Relaxed structures: P6/mmm VB2(10-12) on P2/c YTaO4(11-1)

5 cells of VB2(10-12) on 2 of YTaO4(11-1), with [4-2-2-3] along [101]; the film is strained by +3.8% and −0.3% in the plane and −0.4% along its normal. The learned potential PET-MAD placed the film on the substrate, for up to three pairs of terminations. DFT then relaxed up to 6 Å on each side of the interface, with the rest of the substrate held and the rest of the film rigid, and the same atoms of each slab alone.

The interface (80 B, 96 O, 24 Ta, 40 V and 24 Y atoms), relaxed in r2SCAN+rVV10:
264
Lattice="6.9254 0 0 -0.2769 13.3486 0 0 0 43.2" pbc="T T F"
O 0.917 4.754 7.006
O 4.241 11.428 7.006
O 6.844 0.859 7.306
O 3.243 7.534 7.306
O 4.752 5.138 7.416
O 1.151 11.813 7.416
O 2.736 1.313 7.74
O 6.06 7.988 7.74
Y 4.832 0.474 8.145
O 5.102 2.734 8.125
Ta 6.516 4.101 8.132
Y 1.231 7.148 8.145
O 1.501 9.408 8.125
Ta 2.915 10.776 8.132
Y 2.997 3.63 8.208
Y 6.321 10.304 8.208
Ta 1.298 0.176 8.262
Ta 4.623 6.851 8.262
O 0.909 3.153 9.091
O 4.233 9.827 9.091
O 2.851 5.718 9.229
O 6.468 5.687 9.183
O 2.866 12.362 9.183
O 6.176 12.393 9.229
O 1.205 0.606 10.224
O 4.529 7.28 10.224
O 4.782 0.8 10.403
O 3.305 3.152 10.427
O 1.18 7.474 10.403
O 6.63 9.826 10.427
O 6.009 3.631 11.077
Ta 2.84 6.231 11.132
O 2.408 10.305 11.077
Ta 6.164 12.905 11.132
Y 1.192 2.704 11.268
Y 4.516 9.378 11.268
Y 6.298 5.941 11.404
Y 2.696 12.616 11.404
Ta 4.661 2.43 11.5
Ta 1.06 9.104 11.5
O 1.479 5.032 11.565
O 4.803 11.707 11.565
O 6.339 1.227 12.233
O 4.21 5.479 12.17
O 2.738 7.902 12.233
O 0.609 12.154 12.17
O 2.941 1.342 12.394
O 6.265 8.016 12.394
O 4.538 2.903 13.419
O 0.937 9.578 13.419
O 1.14 3.018 13.58
O 6.593 5.44 13.643
O 4.465 9.692 13.58
O 2.992 12.115 13.643
Ta 2.839 1.825 14.311
O 2.41 5.884 14.264
Ta 6.164 8.499 14.311
O 5.734 12.558 14.264
Y 4.501 4.989 14.434
Y 0.9 11.663 14.434
Y 6.302 1.51 14.535
Y 2.701 8.185 14.535
O 1.468 0.616 14.706
Ta 1.039 4.674 14.659
O 4.793 7.29 14.706
Ta 4.363 11.349 14.659
O 4.21 1.059 15.326
O 0.609 7.733 15.326
O 2.738 3.481 15.39
O 6.062 10.155 15.39
O 6.265 3.596 15.55
O 2.664 10.27 15.55
O 0.937 5.157 16.576
O 4.261 11.832 16.576
O 4.465 5.272 16.736
O 0.864 11.946 16.736
O 6.593 1.02 16.8
O 2.992 7.694 16.8
O 2.41 1.463 17.421
O 5.734 8.137 17.421
Ta 6.164 4.079 17.467
Ta 2.562 10.753 17.467
Y 4.501 0.569 17.591
Y 0.9 7.243 17.591
Y 2.701 3.764 17.692
Y 6.025 10.439 17.692
Ta 1.039 0.254 17.816
Ta 4.363 6.928 17.816
O 4.793 2.87 17.862
O 1.192 9.544 17.862
O 0.609 3.313 18.483
O 6.062 5.735 18.546
O 3.933 9.987 18.483
O 2.461 12.409 18.546
O 2.664 5.85 18.707
O 5.988 12.524 18.707
O 0.937 0.737 19.732
O 4.261 7.411 19.732
O 4.447 0.855 19.907
O 0.844 7.515 19.897
O 6.301 9.976 19.941
O 2.992 3.295 19.962
O 2.121 10.417 20.547
O 5.721 3.737 20.574
Ta 2.556 6.336 20.617
Ta 5.885 13.015 20.612
Y 4.207 9.516 20.746
Y 0.895 2.839 20.766
Y 6.023 6.028 20.872
Ta 0.755 9.208 20.926
Y 2.439 12.72 20.866
Ta 4.362 2.522 20.967
O 1.198 5.13 21.034
O 4.526 11.806 21.009
O 6.088 1.337 21.662
O 3.906 5.583 21.683
O 2.461 8.003 21.673
O 0.331 12.276 21.659
O 5.915 8.143 21.84
O 2.62 1.498 21.877
O 0.639 9.677 22.802
O 4.327 2.936 22.894
O 0.78 3.072 23.128
O 6.335 5.51 23.115
O 4.082 9.787 23.082
O 2.792 12.316 23.112
Ta 5.792 8.739 23.71
Ta 2.556 2.005 23.791
O 5.384 12.833 23.797
Y 6.065 1.681 23.926
Y 4.21 5.176 23.918
O 2.062 6.121 23.881
Y 2.426 8.364 23.919
Y 0.596 11.855 23.862
Ta 0.763 4.819 24.229
O 4.51 7.454 24.237
O 1.221 0.762 24.258
Ta 4.079 11.554 24.264
O 2.545 3.725 24.634
O 5.828 10.458 24.613
O 0.28 8.06 24.848
O 2.162 10.452 24.802
O 3.922 1.363 25.084
O 5.731 3.768 25.124
V 5.069 2.498 26.625
V 6.394 4.944 26.61
V 0.739 7.7 26.61
V 2.217 10.486 26.597
V 3.509 13.202 26.573
B 0.113 1.481 26.986
B 1.419 4.123 26.988
B 2.742 6.795 26.985
B 4.114 9.482 27.025
B 5.443 12.186 26.965
B 1.432 5.778 27.249
B 2.762 8.465 27.172
B 4.141 11.158 27.211
B 5.733 0.481 27.265
B 0.149 3.09 27.375
V 2.094 2.196 27.944
V 3.396 4.866 27.926
V 4.721 7.509 27.89
V 6.068 10.213 27.902
V 0.493 12.868 27.893
B 1.281 9.181 28.129
B 4.246 1.172 28.217
B 5.563 3.832 28.247
B -0.058 6.495 28.184
B 2.643 11.869 28.184
B 2.87 0.177 28.601
B 4.186 2.845 28.632
B 5.513 5.508 28.616
B -0.086 8.179 28.599
B 1.263 10.852 28.605
V 2.019 7.176 29.127
V 3.364 9.856 29.13
V 4.694 12.528 29.131
V 6.289 1.839 29.152
V 0.704 4.502 29.156
B 1.492 0.824 29.538
B 4.139 6.168 29.536
B 5.477 8.834 29.523
B -0.113 11.505 29.523
B 2.816 3.496 29.555
B 4.096 7.844 29.944
B 5.438 10.513 29.948
B 1.452 2.496 29.975
B 2.77 5.176 29.961
B -0.157 13.177 29.951
V 3.561 1.488 30.389
V 4.886 4.162 30.39
V 6.21 6.833 30.381
V 0.63 9.497 30.378
V 1.958 12.172 30.382
B 5.662 0.487 30.834
B 0.065 3.159 30.841
B 1.391 5.833 30.833
B 2.723 8.5 30.825
B 4.058 11.169 30.829
B 1.36 7.503 31.241
B 2.694 10.171 31.245
B 4.024 12.839 31.248
B 5.63 2.158 31.255
B 0.032 4.832 31.251
V 0.811 1.155 31.691
V 2.141 3.824 31.691
V 3.47 6.494 31.691
V 4.8 9.164 31.691
V 6.13 11.833 31.691
B 2.931 0.142 32.118
B 4.26 2.812 32.118
B 5.59 5.482 32.118
B -0.006 8.151 32.118
B 1.324 10.821 32.118
B 2.898 1.814 32.543
B 4.228 4.484 32.543
B 5.557 7.154 32.543
B -0.038 9.823 32.543
B 1.291 12.493 32.543
V 4.989 0.816 32.976
V 6.319 3.486 32.976
V 0.723 6.156 32.976
V 2.053 8.825 32.976
V 3.383 11.495 32.976
B 1.499 2.478 33.389
B 2.828 5.147 33.389
B 4.158 7.817 33.389
B 5.488 10.487 33.389
B -0.108 13.156 33.389
B 0.116 1.49 33.827
B 1.446 4.16 33.827
B 2.776 6.829 33.827
B 4.105 9.499 33.827
B 5.435 12.169 33.827
V 2.265 0.464 34.226
V 3.594 3.133 34.226
V 4.924 5.803 34.226
V 6.254 8.473 34.226
V 0.658 11.143 34.226
B 5.682 2.136 34.835
B 0.087 4.806 34.835
B 1.416 7.476 34.835
B 2.746 10.146 34.835
B 4.076 12.815 34.835
B 4.331 1.134 35.281
B 5.661 3.804 35.281
B 0.065 6.473 35.281
B 1.395 9.143 35.281
B 2.724 11.813 35.281
V 6.522 0.086 35.453
V 0.926 2.756 35.453
V 2.256 5.426 35.453
V 3.585 8.096 35.453
V 4.915 10.765 35.453
B 2.879 1.815 36.002
B 4.209 4.484 36.002
B 5.539 7.154 36.002
B -0.057 9.824 36.002
B 1.273 12.493 36.002
B 1.462 0.844 36.233
B 2.791 3.514 36.233
B 4.121 6.183 36.233
B 5.451 8.853 36.233
B -0.145 11.523 36.233

The strained slab of P6/mmm VB2(10-12) alone (80 B and 40 V atoms), relaxed in r2SCAN+rVV10:
120
Lattice="6.9254 0 0 -0.2769 13.3486 0 0 0 23.04" pbc="T T F"
V 5.016 2.477 6.752
V 6.346 5.147 6.752
V 0.75 7.817 6.752
V 2.08 10.486 6.752
V 3.409 13.156 6.752
B 0.09 1.503 7.046
B 1.42 4.173 7.046
B 2.75 6.843 7.046
B 4.079 9.512 7.046
B 5.409 12.182 7.046
B 5.706 0.486 7.184
B 0.11 3.155 7.185
B 1.44 5.825 7.184
B 2.77 8.495 7.184
B 4.099 11.164 7.184
V 2.074 2.218 7.93
V 3.404 4.888 7.93
V 4.733 7.557 7.93
V 6.063 10.227 7.93
V 0.467 12.897 7.93
B 4.218 1.199 8.251
B 5.548 3.869 8.251
B -0.048 6.538 8.251
B 1.282 9.208 8.251
B 2.612 11.878 8.251
B 2.842 0.203 8.694
B 4.171 2.873 8.694
B 5.501 5.542 8.694
B -0.095 8.212 8.694
B 1.235 10.882 8.694
V 6.275 1.873 9.207
V 0.68 4.543 9.207
V 2.009 7.212 9.207
V 3.339 9.882 9.207
V 4.669 12.552 9.207
B 1.46 0.862 9.578
B 2.789 3.531 9.578
B 4.119 6.201 9.578
B 5.449 8.871 9.578
B -0.147 11.541 9.578
B 1.419 2.536 10.004
B 2.749 5.205 10.004
B 4.079 7.875 10.004
B 5.408 10.545 10.004
B -0.187 13.215 10.004
V 3.533 1.526 10.441
V 4.862 4.196 10.441
V 6.192 6.866 10.441
V 0.596 9.536 10.441
V 1.926 12.205 10.441
B 5.643 0.523 10.882
B 0.047 3.193 10.882
B 1.377 5.863 10.882
B 2.706 8.532 10.882
B 4.036 11.202 10.882
B 5.613 2.192 11.304
B 0.017 4.862 11.304
B 1.347 7.531 11.304
B 2.676 10.201 11.304
B 4.006 12.871 11.304
V 0.793 1.187 11.745
V 2.123 3.856 11.745
V 3.453 6.526 11.745
V 4.782 9.196 11.745
V 6.112 11.866 11.745
B 2.913 0.174 12.173
B 4.243 2.844 12.173
B 5.572 5.514 12.173
B -0.023 8.183 12.173
B 1.306 10.853 12.173
B 2.88 1.846 12.597
B 4.21 4.516 12.597
B 5.54 7.186 12.597
B -0.056 9.855 12.597
B 1.274 12.525 12.597
V 4.971 0.848 13.031
V 6.301 3.518 13.031
V 0.706 6.188 13.031
V 2.035 8.857 13.031
V 3.365 11.527 13.031
B 1.481 2.51 13.443
B 2.811 5.179 13.443
B 4.14 7.849 13.443
B 5.47 10.519 13.443
B -0.126 13.189 13.443
B 0.099 1.522 13.881
B 1.428 4.192 13.881
B 2.758 6.862 13.881
B 4.088 9.531 13.881
B 5.417 12.201 13.881
V 2.247 0.496 14.28
V 3.577 3.165 14.28
V 4.906 5.835 14.28
V 6.236 8.505 14.28
V 0.64 11.175 14.28
B 5.665 2.168 14.889
B 0.069 4.838 14.889
B 1.399 7.508 14.889
B 2.728 10.178 14.889
B 4.058 12.847 14.889
B 4.313 1.166 15.336
B 5.643 3.836 15.336
B 0.047 6.505 15.336
B 1.377 9.175 15.336
B 2.707 11.845 15.336
V 6.504 0.119 15.507
V 0.908 2.788 15.507
V 2.238 5.458 15.507
V 3.568 8.128 15.507
V 4.897 10.797 15.507
B 2.862 1.847 16.056
B 4.191 4.516 16.056
B 5.521 7.186 16.056
B -0.075 9.856 16.056
B 1.255 12.525 16.056
B 1.444 0.876 16.287
B 2.774 3.546 16.287
B 4.103 6.215 16.287
B 5.433 8.885 16.287
B -0.163 11.555 16.287

The interface (80 B, 96 O, 24 Ta, 40 V and 24 Y atoms), relaxed in r2SCAN+rVV10:
264
Lattice="6.9254 0 0 -0.2769 13.3486 0 0 0 43.2" pbc="T T F"
O 0.917 4.754 7.172
O 4.241 11.428 7.172
O 6.844 0.859 7.473
O 3.243 7.534 7.473
O 4.752 5.138 7.582
O 1.151 11.813 7.582
O 2.736 1.313 7.906
O 6.06 7.988 7.906
Y 4.832 0.474 8.312
O 5.102 2.734 8.291
Ta 6.516 4.101 8.298
Y 1.231 7.148 8.312
O 1.501 9.408 8.291
Ta 2.915 10.776 8.298
Ta 1.298 0.176 8.428
Y 2.997 3.63 8.374
Ta 4.623 6.851 8.428
Y 6.321 10.304 8.374
O 0.909 3.153 9.257
O 6.468 5.687 9.349
O 4.233 9.827 9.257
O 2.866 12.362 9.349
O 2.851 5.718 9.395
O 6.176 12.393 9.395
O 1.205 0.606 10.39
O 4.529 7.28 10.39
O 4.782 0.8 10.569
O 3.305 3.152 10.593
O 1.18 7.474 10.569
O 6.63 9.826 10.593
O 6.009 3.631 11.243
O 2.408 10.305 11.243
Ta 2.84 6.231 11.299
Ta 6.164 12.905 11.299
Y 1.192 2.704 11.434
Y 4.516 9.378 11.434
Y 6.298 5.941 11.57
Y 2.696 12.616 11.57
Ta 4.661 2.43 11.666
O 1.479 5.032 11.731
Ta 1.06 9.104 11.666
O 4.803 11.707 11.731
O 4.21 5.479 12.336
O 0.609 12.154 12.336
O 6.339 1.227 12.399
O 2.738 7.902 12.399
O 2.941 1.342 12.56
O 6.265 8.016 12.56
O 4.538 2.903 13.585
O 0.937 9.578 13.585
O 1.14 3.018 13.746
O 4.465 9.692 13.746
O 6.593 5.44 13.809
O 2.992 12.115 13.809
O 2.41 5.884 14.43
O 5.734 12.558 14.43
Ta 2.839 1.825 14.477
Ta 6.164 8.499 14.477
Y 4.501 4.989 14.601
Y 0.9 11.663 14.601
Y 6.302 1.51 14.701
Y 2.701 8.185 14.701
Ta 1.039 4.674 14.825
Ta 4.363 11.349 14.825
O 1.468 0.616 14.872
O 4.793 7.29 14.872
O 4.21 1.059 15.492
O 0.609 7.733 15.492
O 2.738 3.481 15.556
O 6.062 10.155 15.556
O 6.265 3.596 15.716
O 2.664 10.27 15.716
O 0.937 5.157 16.742
O 4.261 11.832 16.742
O 4.465 5.272 16.903
O 0.864 11.946 16.903
O 6.593 1.02 16.966
O 2.992 7.694 16.966
O 2.41 1.463 17.587
Ta 6.164 4.079 17.633
O 5.734 8.137 17.587
Ta 2.562 10.753 17.633
Y 4.501 0.569 17.757
Y 0.9 7.243 17.757
Y 2.701 3.764 17.858
Y 6.025 10.439 17.858
Ta 1.039 0.254 17.982
O 4.793 2.87 18.028
Ta 4.363 6.928 17.982
O 1.192 9.544 18.028
O 0.609 3.313 18.649
O 3.933 9.987 18.649
O 6.062 5.735 18.712
O 2.461 12.409 18.712
O 2.664 5.85 18.873
O 5.988 12.524 18.873
O 0.937 0.737 19.898
O 4.261 7.411 19.898
O 4.435 0.844 20.06
O 2.981 3.281 20.127
O 0.827 7.519 20.075
O 6.309 9.952 20.133
O 5.725 3.737 20.686
O 2.11 10.408 20.714
Ta 2.565 6.336 20.777
Ta 5.873 13.003 20.786
Y 0.87 2.827 20.897
Y 4.207 9.512 20.921
Y 6.042 6.026 21.019
Y 2.415 12.678 21.039
Ta 4.377 2.526 21.119
Ta 0.764 9.193 21.135
O 1.202 5.121 21.196
O 4.495 11.799 21.186
O 6.081 1.338 21.795
O 3.952 5.569 21.766
O 2.506 8.031 21.775
O 0.312 12.227 21.809
O 2.634 1.442 22.021
O 5.941 8.145 22.056
O 4.342 2.987 23.027
O 0.729 9.592 23.072
O 0.643 3.127 23.259
O 6.332 5.514 23.3
O 4.101 9.728 23.289
O 2.653 11.991 23.377
O 2.143 6.199 23.752
O 5.358 12.798 23.771
Ta 2.39 2.008 23.871
Ta 5.818 8.702 23.931
Y 4.196 5.22 23.995
Y 5.898 1.617 24.12
Y 2.45 8.347 24.065
Y 0.552 11.882 24.097
O 1.028 0.76 24.307
Ta 0.908 4.849 24.251
O 4.527 7.443 24.418
Ta 4.157 11.541 24.423
O 2.551 3.799 24.67
O 5.852 10.448 24.75
O 3.58 1.28 25.015
O 0.236 7.936 25.224
O 1.33 10.492 25.825
O 5.377 5.068 25.933
B 1.083 7.256 26.231
B 6.689 4.481 26.254
B 2.538 9.852 26.3
B 3.749 12.506 26.461
B 5.386 1.856 26.616
B 6.732 2.831 26.727
B 1.061 5.577 26.661
B 5.406 0.175 26.762
B 2.446 8.195 26.751
B 3.809 10.845 26.781
V 3.423 1.161 27.242
V 4.682 3.817 27.349
V 0.37 9.245 27.309
V 1.755 11.817 27.35
V 5.896 6.469 27.354
B 1.221 2.182 27.521
B 2.485 4.883 27.528
B 6.539 12.856 27.503
B 3.832 7.52 27.562
B 5.191 10.194 27.607
B 1.255 0.503 27.94
B 2.58 3.195 27.911
B 3.811 5.874 28.048
B 5.222 8.511 27.953
B 6.52 11.208 28.031
V 0.475 4.198 28.468
V 1.739 6.883 28.518
V 3.113 9.515 28.522
V 4.424 12.192 28.531
V 6.062 1.53 28.583
B 3.911 2.523 28.945
B 5.235 5.198 28.939
B 0.998 10.558 28.943
B 2.335 13.234 28.926
B 6.571 7.874 28.951
B 3.988 0.852 29.37
B 5.304 3.52 29.38
B 6.627 6.193 29.363
B 1.032 8.868 29.355
B 2.378 11.537 29.374
V 1.874 1.861 29.773
V 3.176 4.525 29.801
V 4.518 7.206 29.803
V 5.852 9.863 29.797
V 0.26 12.545 29.799
B 5.365 0.192 30.242
B 6.695 2.871 30.235
B 1.087 5.535 30.219
B 2.417 8.205 30.228
B 3.754 10.876 30.242
B 1.134 3.864 30.642
B 2.452 6.531 30.646
B 6.733 1.192 30.664
B 3.789 9.199 30.653
B 5.12 11.868 30.665
V 4.626 2.193 31.086
V 5.954 4.862 31.082
V 0.354 7.538 31.074
V 1.688 10.204 31.084
V 3.023 12.881 31.082
B 1.183 0.534 31.521
B 2.512 3.204 31.521
B 3.842 5.873 31.521
B 5.172 8.543 31.521
B 6.502 11.213 31.521
B 2.531 1.538 31.949
B 3.861 4.207 31.949
B 5.191 6.877 31.949
B 6.52 9.547 31.949
B 0.925 12.217 31.949
V 0.427 2.541 32.389
V 1.757 5.211 32.389
V 3.086 7.88 32.389
V 4.416 10.55 32.389
V 5.746 13.22 32.389
B 3.908 0.882 32.815
B 5.238 3.552 32.815
B 6.567 6.222 32.815
B 0.972 8.891 32.815
B 2.301 11.561 32.815
B 5.271 1.879 33.245
B 6.6 4.548 33.245
B 1.004 7.218 33.245
B 2.334 9.888 33.245
B 3.664 12.557 33.245
V 1.85 0.211 33.619
V 3.18 2.881 33.619
V 4.51 5.551 33.619
V 5.839 8.22 33.619
V 0.244 10.89 33.619
B 6.648 1.227 34.143
B 1.052 3.896 34.143
B 2.382 6.566 34.143
B 3.711 9.236 34.143
B 5.041 11.905 34.143
B 1.099 2.219 34.573
B 2.429 4.889 34.573
B 3.758 7.558 34.573
B 5.088 10.228 34.573
B 6.418 12.898 34.573
V 4.541 0.573 34.898
V 5.87 3.243 34.898
V 0.275 5.912 34.898
V 1.605 8.582 34.898
V 2.934 11.252 34.898
B 2.554 1.524 35.603
B 3.884 4.194 35.603
B 5.213 6.863 35.603
B 6.543 9.533 35.603
B 0.947 12.203 35.603
B 3.882 2.534 35.781
B 5.211 5.203 35.781
B 6.541 7.873 35.781
B 0.945 10.543 35.781
B 2.275 13.213 35.781
V 0.537 0.845 36.078
V 1.867 3.515 36.078
V 3.197 6.184 36.078
V 4.526 8.854 36.078
V 5.856 11.524 36.078

The strained slab of P6/mmm VB2(10-12) alone (80 B and 40 V atoms), relaxed in r2SCAN+rVV10:
120
Lattice="6.9254 0 0 -0.2769 13.3486 0 0 0 23.04" pbc="T T F"
B 5.274 1.87 6.753
B 6.604 4.54 6.753
B 1.008 7.209 6.753
B 2.338 9.879 6.753
B 3.668 12.549 6.753
B 5.323 0.187 6.996
B 6.652 2.857 6.996
B 1.057 5.527 6.996
B 2.386 8.197 6.996
B 3.716 10.866 6.996
V 3.387 1.127 7.514
V 4.716 3.796 7.514
V 6.046 6.466 7.514
V 0.45 9.136 7.514
V 1.78 11.806 7.514
B 1.181 2.173 7.74
B 2.511 4.842 7.74
B 3.841 7.512 7.74
B 5.171 10.182 7.74
B 6.5 12.851 7.74
B 1.215 0.5 8.158
B 2.544 3.169 8.158
B 3.874 5.839 8.158
B 5.204 8.509 8.158
B 6.533 11.179 8.158
V 6.075 1.486 8.746
V 0.479 4.156 8.746
V 1.809 6.826 8.746
V 3.138 9.495 8.746
V 4.468 12.165 8.746
B 3.917 2.52 9.135
B 5.246 5.19 9.135
B 6.576 7.859 9.135
B 0.98 10.529 9.135
B 2.31 13.199 9.135
B 3.97 0.838 9.575
B 5.299 3.508 9.575
B 6.629 6.178 9.575
B 1.033 8.847 9.575
B 2.363 11.517 9.575
V 1.857 1.843 10.006
V 3.187 4.513 10.006
V 4.516 7.183 10.006
V 5.846 9.852 10.006
V 0.25 12.522 10.006
B 5.355 0.176 10.446
B 6.685 2.846 10.446
B 1.089 5.516 10.446
B 2.419 8.185 10.446
B 3.749 10.855 10.446
B 6.729 1.17 10.863
B 1.133 3.84 10.863
B 2.463 6.51 10.863
B 3.792 9.179 10.863
B 5.122 11.849 10.863
V 4.621 2.177 11.285
V 5.951 4.847 11.285
V 0.355 7.516 11.285
V 1.685 10.186 11.285
V 3.015 12.856 11.285
B 1.181 0.514 11.727
B 2.511 3.184 11.727
B 3.84 5.853 11.727
B 5.17 8.523 11.727
B 6.5 11.193 11.727
B 2.529 1.518 12.156
B 3.859 4.187 12.156
B 5.189 6.857 12.156
B 6.519 9.527 12.156
B 0.923 12.196 12.156
V 0.425 2.521 12.596
V 1.755 5.191 12.596
V 3.085 7.86 12.596
V 4.414 10.53 12.596
V 5.744 13.2 12.596
B 3.907 0.862 13.022
B 5.236 3.532 13.022
B 6.566 6.202 13.022
B 0.97 8.871 13.022
B 2.3 11.541 13.022
B 5.269 1.858 13.451
B 6.599 4.528 13.451
B 1.003 7.198 13.451
B 2.333 9.867 13.451
B 3.662 12.537 13.451
V 1.849 0.191 13.825
V 3.178 2.861 13.825
V 4.508 5.53 13.825
V 5.838 8.2 13.825
V 0.242 10.87 13.825
B 6.646 1.206 14.349
B 1.05 3.876 14.349
B 2.38 6.546 14.349
B 3.71 9.216 14.349
B 5.039 11.885 14.349
B 1.097 2.199 14.78
B 2.427 4.869 14.78
B 3.757 7.538 14.78
B 5.086 10.208 14.78
B 6.416 12.878 14.78
V 4.539 0.553 15.104
V 5.869 3.222 15.104
V 0.273 5.892 15.104
V 1.603 8.562 15.104
V 2.933 11.232 15.104
B 2.552 1.504 15.809
B 3.882 4.173 15.809
B 5.212 6.843 15.809
B 6.541 9.513 15.809
B 0.946 12.183 15.809
B 3.88 2.513 15.987
B 5.21 5.183 15.987
B 6.539 7.853 15.987
B 0.944 10.523 15.987
B 2.273 13.192 15.987
V 0.536 0.825 16.285
V 1.865 3.495 16.285
V 3.195 6.164 16.285
V 4.525 8.834 16.285
V 5.854 11.504 16.285
